Relaxed structures from a DFT study of the Cu adatom on Al-terminated C2/m CuAl(11-1)

They can include metastable forms and reference structures, such as a clean host or a free molecule. Learned potentials proposed many of the starting structures, and made any amorphous part.

A slab (Al42Cu37), relaxed in r2SCAN with the first 30 atoms held:
79
Lattice="11.3421 6.1904 0 -7.6274 6.1904 0 0 0 23" pbc="T T F"
Al -3.763 5.586 6.5
Al 2.561 5.586 6.5
Al 8.884 5.586 6.5
Cu -1.63 4.09 6.608
Cu 4.694 4.09 6.608
Cu 3.389 10.28 6.608
Al 0.588 2.634 6.767
Al -0.717 8.824 6.767
Al 5.607 8.824 6.767
Al 3.333 2.197 7.592
Al 2.029 8.388 7.592
Al 8.352 8.388 7.592
Cu -0.773 0.741 7.75
Cu -2.077 6.932 7.75
Cu 4.246 6.932 7.75
Al -6.267 5.436 7.858
Al 0.056 5.436 7.858
Al 6.38 5.436 7.858
Cu 1.307 1.61 8.928
Cu -0.726 3.126 8.866
Cu 5.598 3.126 8.866
Al -2.507 4.706 8.928
Al 3.816 4.706 8.928
Cu 0.003 7.801 8.928
Cu 6.326 7.801 8.928
Cu 4.293 9.316 8.866
Al 2.512 10.896 8.928
Cu -4.288 6.285 8.989
Cu 2.035 6.285 8.989
Cu 8.358 6.285 8.989
Al 1.252 3.958 10
Al 6.263 10.145 10.007
Al -0.042 10.157 9.96
Cu 2.078 8.645 10.096
Cu -2.982 2.509 10.171
Cu 3.343 2.506 10.168
Al -2.021 7.194 10.249
Al -0.712 1.02 10.254
Al 4.31 7.187 10.267
Al -5.595 6.739 11.146
Al 0.747 6.716 11.143
Cu -3.401 5.22 11.232
Cu 2.928 5.218 11.235
Cu 9.228 5.281 11.213
Al 7.054 6.747 11.153
Al -1.21 3.824 11.302
Al 5.125 3.808 11.301
Al 3.801 10.002 11.294
Cu -3.334 7.617 12.271
Cu 3.01 7.635 12.321
Cu 9.314 7.635 12.287
Al 1.257 9.271 12.342
Cu -1.328 6.148 12.401
Cu 5.002 6.128 12.398
Cu 3.669 12.312 12.399
Cu -5.645 4.647 12.643
Al -3.737 3.097 12.691
Al 2.604 3.097 12.694
Cu 7.016 4.644 12.698
Cu 0.698 4.661 12.655
Al 0.15 2.321 13.418
Al -1.169 8.5 13.416
Al 5.146 8.506 13.438
Cu -5.511 7.018 13.706
Cu 0.819 7.043 13.748
Cu 7.127 7.034 13.721
Cu -1.605 4.019 13.845
Al -3.561 5.526 13.812
Al 2.787 5.539 13.808
Al 9.088 5.532 13.822
Cu 3.347 10.156 13.845
Cu 4.722 4.02 13.85
Cu 0.928 9.4 14.66
Al -2.123 1.82 14.849
Al -3.452 8.002 14.839
Al 0.104 0.079 14.93
Al -1.239 6.282 14.952
Al 5.102 6.29 14.97
Al 2.909 7.961 14.969

A slab (Al42Cu37), relaxed in r2SCAN with the first 30 atoms held:
79
Lattice="11.3421 6.1904 0 -7.6274 6.1904 0 0 0 23" pbc="T T F"
Al -3.763 5.586 6.5
Al 2.561 5.586 6.5
Al 8.884 5.586 6.5
Cu -1.63 4.09 6.608
Cu 4.694 4.09 6.608
Cu 3.389 10.28 6.608
Al 0.588 2.634 6.767
Al -0.717 8.824 6.767
Al 5.607 8.824 6.767
Al 3.333 2.197 7.592
Al 2.029 8.388 7.592
Al 8.352 8.388 7.592
Cu -0.773 0.741 7.75
Cu -2.077 6.932 7.75
Cu 4.246 6.932 7.75
Al -6.267 5.436 7.858
Al 0.056 5.436 7.858
Al 6.38 5.436 7.858
Cu 1.307 1.61 8.928
Cu -0.726 3.126 8.866
Cu 5.598 3.126 8.866
Al -2.507 4.706 8.928
Al 3.816 4.706 8.928
Cu 0.003 7.801 8.928
Cu 6.326 7.801 8.928
Cu 4.293 9.316 8.866
Al 2.512 10.896 8.928
Cu -4.288 6.285 8.989
Cu 2.035 6.285 8.989
Cu 8.358 6.285 8.989
Al 1.25 3.959 9.993
Al -0.05 10.128 10.01
Al 6.266 10.141 9.993
Al -0.711 1 10.245
Cu -2.978 2.503 10.159
Cu 3.334 2.506 10.161
Al -2.028 7.2 10.241
Cu 2.059 8.685 10.153
Al 4.312 7.188 10.257
Al -5.595 6.733 11.133
Al 7.064 6.749 11.14
Cu -3.401 5.191 11.227
Cu 2.902 5.234 11.234
Cu 9.251 5.222 11.224
Al 0.757 6.761 11.172
Al -1.186 3.774 11.293
Al 5.07 3.883 11.266
Al 3.815 9.993 11.302
Cu -3.379 7.563 12.245
Cu 3.018 7.616 12.287
Cu 9.338 7.618 12.271
Cu -1.336 6.052 12.357
Cu 5.008 6.133 12.413
Cu 3.7 12.318 12.388
Cu -5.613 4.638 12.633
Cu 7.051 4.652 12.602
Al -3.71 3.073 12.681
Al 2.646 3.108 12.724
Cu 0.72 4.658 12.675
Al 1.363 9.302 12.702
Al -1.129 8.421 12.863
Al 0.178 2.303 13.416
Al 5.192 8.489 13.433
Cu -5.491 7.003 13.712
Cu 7.162 7.001 13.709
Cu -1.59 3.971 13.832
Al -3.536 5.494 13.824
Al 2.838 5.531 13.819
Al 9.135 5.528 13.813
Cu 0.839 7.071 13.771
Cu 4.864 3.989 13.906
Cu 3.463 10.205 13.855
Al -2.107 1.793 14.84
Al -3.421 7.987 14.794
Al -1.149 6.185 14.906
Al 2.937 8.005 14.87
Al 0.123 0.078 14.953
Al 5.166 6.258 14.99
Cu -1.094 8.578 15.205

A slab (Al42Cu37), relaxed in r2SCAN with the first 30 atoms held:
79
Lattice="11.3421 6.1904 0 -7.6274 6.1904 0 0 0 23" pbc="T T F"
Al -3.763 5.586 6.5
Al 2.561 5.586 6.5
Al 8.884 5.586 6.5
Cu -1.63 4.09 6.608
Cu 4.694 4.09 6.608
Cu 3.389 10.28 6.608
Al 0.588 2.634 6.767
Al -0.717 8.824 6.767
Al 5.607 8.824 6.767
Al 3.333 2.197 7.592
Al 2.029 8.388 7.592
Al 8.352 8.388 7.592
Cu -0.773 0.741 7.75
Cu -2.077 6.932 7.75
Cu 4.246 6.932 7.75
Al -6.267 5.436 7.858
Al 0.056 5.436 7.858
Al 6.38 5.436 7.858
Cu 1.307 1.61 8.928
Cu -0.726 3.126 8.866
Cu 5.598 3.126 8.866
Al -2.507 4.706 8.928
Al 3.816 4.706 8.928
Cu 0.003 7.801 8.928
Cu 6.326 7.801 8.928
Cu 4.293 9.316 8.866
Al 2.512 10.896 8.928
Cu -4.288 6.285 8.989
Cu 2.035 6.285 8.989
Cu 8.358 6.285 8.989
Al 1.266 3.958 9.966
Al -0.063 10.146 10.017
Al 6.271 10.159 10.014
Cu 3.388 2.455 10.116
Cu -2.986 2.504 10.16
Cu 2.047 8.698 10.152
Al -0.735 1.016 10.253
Al -1.982 7.154 10.289
Al 4.315 7.209 10.255
Al -5.589 6.748 11.147
Al 0.722 6.779 11.121
Cu 9.242 5.246 11.229
Cu 2.941 5.274 11.205
Al 7.062 6.749 11.151
Al -1.231 3.827 11.276
Al 5.111 3.791 11.312
Cu -3.385 5.243 11.272
Al 3.799 10.027 11.299
Cu -3.3 7.606 12.293
Cu 2.996 7.642 12.278
Cu 9.307 7.668 12.308
Cu 0.751 4.639 12.424
Cu 4.987 6.129 12.406
Cu 3.678 12.356 12.399
Al 2.635 3.08 12.457
Cu 6.992 4.636 12.627
Cu -5.633 4.697 12.638
Cu -1.282 6.106 12.58
Al -3.777 3.112 12.677
Al 1.253 9.289 12.655
Al 0.114 2.35 13.388
Al 5.143 8.544 13.398
Cu 0.841 7.066 13.635
Al -1.212 8.447 13.569
Cu 7.096 7.02 13.712
Cu -1.726 3.916 13.819
Al 2.752 5.528 13.841
Al 9.044 5.519 13.787
Cu -5.556 7.056 13.759
Cu 3.391 10.239 13.826
Cu 4.728 4.039 13.891
Al -3.494 5.605 13.872
Cu 1.961 3.343 14.756
Al 2.865 8.05 14.827
Al 0.12 5.081 14.878
Al 9.138 7.957 14.885
Al -3.631 8.132 14.9
Al -0.008 0.112 14.954
Al 5.072 6.358 14.956

A slab (Al42Cu37), relaxed in r2SCAN with the first 30 atoms held:
79
Lattice="11.3421 6.1904 0 -7.6274 6.1904 0 0 0 23" pbc="T T F"
Al -3.763 5.586 6.5
Al 2.561 5.586 6.5
Al 8.884 5.586 6.5
Cu -1.63 4.09 6.608
Cu 4.694 4.09 6.608
Cu 3.389 10.28 6.608
Al 0.588 2.634 6.767
Al -0.717 8.824 6.767
Al 5.607 8.824 6.767
Al 3.333 2.197 7.592
Al 2.029 8.388 7.592
Al 8.352 8.388 7.592
Cu -0.773 0.741 7.75
Cu -2.077 6.932 7.75
Cu 4.246 6.932 7.75
Al -6.267 5.436 7.858
Al 0.056 5.436 7.858
Al 6.38 5.436 7.858
Cu 1.307 1.61 8.928
Cu -0.726 3.126 8.866
Cu 5.598 3.126 8.866
Al -2.507 4.706 8.928
Al 3.816 4.706 8.928
Cu 0.003 7.801 8.928
Cu 6.326 7.801 8.928
Cu 4.293 9.316 8.866
Al 2.512 10.896 8.928
Cu -4.288 6.285 8.989
Cu 2.035 6.285 8.989
Cu 8.358 6.285 8.989
Al 1.254 3.938 10.01
Al -0.057 10.141 9.993
Al 6.269 10.149 9.993
Al -0.723 1.01 10.242
Cu -2.989 2.506 10.162
Cu 3.363 2.495 10.153
Al 4.308 7.191 10.245
Cu 2.041 8.693 10.159
Al -2.011 7.188 10.257
Al 0.741 6.75 11.14
Al 7.052 6.733 11.133
Cu -3.421 5.234 11.234
Cu 2.928 5.223 11.224
Cu 9.245 5.191 11.227
Al -5.567 6.762 11.172
Al 5.119 3.802 11.302
Al -1.253 3.882 11.267
Al 3.833 9.964 11.293
Cu 9.269 7.565 12.247
Cu -3.305 7.616 12.287
Cu 3.014 7.618 12.271
Cu -1.316 6.132 12.413
Cu 5.005 6.128 12.388
Cu 3.684 12.244 12.357
Cu 7.034 4.637 12.632
Cu 0.728 4.652 12.601
Al -3.678 3.108 12.722
Al 2.668 3.112 12.702
Cu -5.604 4.658 12.675
Al 1.309 9.263 12.681
Al 0.176 2.232 12.87
Al -1.131 8.489 13.433
Al 5.197 8.494 13.416
Cu 0.839 7.001 13.708
Cu 7.153 7.003 13.712
Al -3.485 5.53 13.819
Al 2.811 5.528 13.813
Al 9.11 5.495 13.823
Cu -5.484 7.071 13.771
Cu 3.429 10.163 13.832
Cu -1.462 3.987 13.907
Cu 4.768 4.015 13.856
Al -2.126 1.797 14.797
Al 2.911 7.984 14.839
Al -7.474 6.188 14.905
Al -3.384 8.004 14.869
Al -1.156 6.256 14.989
Al 5.14 6.27 14.954
Cu 0.196 2.389 15.215

A slab (Al42Cu37), relaxed in r2SCAN with the first 30 atoms held:
79
Lattice="11.3421 6.1904 0 -7.6274 6.1904 0 0 0 23" pbc="T T F"
Al -3.763 5.586 6.5
Al 2.561 5.586 6.5
Al 8.884 5.586 6.5
Cu -1.63 4.09 6.608
Cu 4.694 4.09 6.608
Cu 3.389 10.28 6.608
Al 0.588 2.634 6.767
Al -0.717 8.824 6.767
Al 5.607 8.824 6.767
Al 3.333 2.197 7.592
Al 2.029 8.388 7.592
Al 8.352 8.388 7.592
Cu -0.773 0.741 7.75
Cu -2.077 6.932 7.75
Cu 4.246 6.932 7.75
Al -6.267 5.436 7.858
Al 0.056 5.436 7.858
Al 6.38 5.436 7.858
Cu 1.307 1.61 8.928
Cu -0.726 3.126 8.866
Cu 5.598 3.126 8.866
Al -2.507 4.706 8.928
Al 3.816 4.706 8.928
Cu 0.003 7.801 8.928
Cu 6.326 7.801 8.928
Cu 4.293 9.316 8.866
Al 2.512 10.896 8.928
Cu -4.288 6.285 8.989
Cu 2.035 6.285 8.989
Cu 8.358 6.285 8.989
Al 1.246 3.958 10.01
Al -0.044 10.146 9.973
Al 6.265 10.146 10.012
Cu 2.066 8.672 10.136
Al -0.704 1.013 10.248
Cu -2.977 2.503 10.155
Cu 3.345 2.494 10.163
Al -2.043 7.213 10.268
Al 4.342 7.159 10.282
Al -5.575 6.735 11.14
Al 0.727 6.763 11.139
Al 7.038 6.763 11.119
Cu -3.401 5.24 11.242
Cu 9.275 5.244 11.194
Cu 2.921 5.25 11.248
Al -1.231 3.817 11.309
Al 5.083 3.868 11.26
Al 3.81 9.964 11.315
Cu 3.013 7.603 12.257
Cu 9.3 7.596 12.254
Cu -3.33 7.667 12.348
Cu 7.086 4.654 12.439
Cu -1.335 6.134 12.405
Cu 3.693 12.315 12.392
Al 2.54 3.094 12.645
Cu -5.64 4.61 12.617
Cu 0.703 4.673 12.596
Cu 5.022 6.107 12.592
Al 1.351 9.292 12.607
Al -3.731 3.088 12.702
Al -1.119 8.531 13.159
Al 0.105 2.35 13.367
Al 5.128 8.434 13.558
Cu -5.604 6.98 13.688
Cu 0.777 7.002 13.713
Cu 7.183 7.031 13.668
Cu 4.596 3.867 13.798
Al -3.602 5.522 13.8
Al 9.094 5.508 13.805
Al 2.832 5.58 13.84
Cu -1.589 4.106 13.881
Cu 3.456 10.237 13.885
Al -2.139 1.869 14.806
Al 2.66 8.154 14.816
Al 6.371 5.113 14.893
Al -3.772 7.974 14.925
Al 0.024 0.167 14.966
Al -1.379 6.503 14.958
Cu -1.649 8.937 15.543

A slab (Al42Cu37), relaxed in r2SCAN with the first 30 atoms held:
79
Lattice="11.3421 6.1904 0 -7.6274 6.1904 0 0 0 23" pbc="T T F"
Al -3.763 5.586 6.5
Al 2.561 5.586 6.5
Al 8.884 5.586 6.5
Cu -1.63 4.09 6.608
Cu 4.694 4.09 6.608
Cu 3.389 10.28 6.608
Al 0.588 2.634 6.767
Al -0.717 8.824 6.767
Al 5.607 8.824 6.767
Al 3.333 2.197 7.592
Al 2.029 8.388 7.592
Al 8.352 8.388 7.592
Cu -0.773 0.741 7.75
Cu -2.077 6.932 7.75
Cu 4.246 6.932 7.75
Al -6.267 5.436 7.858
Al 0.056 5.436 7.858
Al 6.38 5.436 7.858
Cu 1.307 1.61 8.928
Cu -0.726 3.126 8.866
Cu 5.598 3.126 8.866
Al -2.507 4.706 8.928
Al 3.816 4.706 8.928
Cu 0.003 7.801 8.928
Cu 6.326 7.801 8.928
Cu 4.293 9.316 8.866
Al 2.512 10.896 8.928
Cu -4.288 6.285 8.989
Cu 2.035 6.285 8.989
Cu 8.358 6.285 8.989
Al 1.263 3.966 9.959
Al -0.06 10.145 10.007
Al 6.271 10.148 10.001
Cu 3.384 2.455 10.096
Al -0.716 1.004 10.25
Cu -2.98 2.505 10.168
Cu 2.037 8.699 10.172
Al -2.013 7.187 10.267
Al 4.307 7.21 10.254
Al -5.575 6.718 11.143
Al 7.052 6.738 11.146
Cu -3.394 5.218 11.235
Cu 9.245 5.22 11.232
Cu 2.905 5.281 11.212
Al 0.732 6.746 11.153
Al -1.198 3.808 11.301
Al 5.106 3.813 11.294
Al 3.809 10.014 11.303
Al 2.562 3.082 12.341
Cu -3.312 7.637 12.322
Cu 2.992 7.635 12.287
Cu 9.313 7.617 12.272
Cu -1.321 6.127 12.397
Cu 4.974 6.122 12.399
Cu 3.692 12.338 12.4
Cu 7.003 4.648 12.644
Al -3.72 3.098 12.694
Cu 0.694 4.643 12.701
Cu -5.625 4.662 12.654
Al 1.283 9.288 12.693
Al 0.138 2.31 13.417
Al -1.175 8.505 13.437
Al 5.17 8.512 13.419
Cu -5.502 7.044 13.748
Cu 0.804 7.033 13.72
Cu 7.136 7.018 13.706
Cu -1.6 4.02 13.848
Cu 4.653 3.965 13.847
Al -3.536 5.539 13.809
Al 2.767 5.532 13.822
Al 9.085 5.525 13.814
Cu 3.416 10.209 13.845
Cu 2.237 3.21 14.659
Al -2.146 1.813 14.838
Al 2.894 8.012 14.85
Al 5.126 6.269 14.93
Al 0.067 0.09 14.951
Al -1.219 6.288 14.969
Al -3.41 7.961 14.971
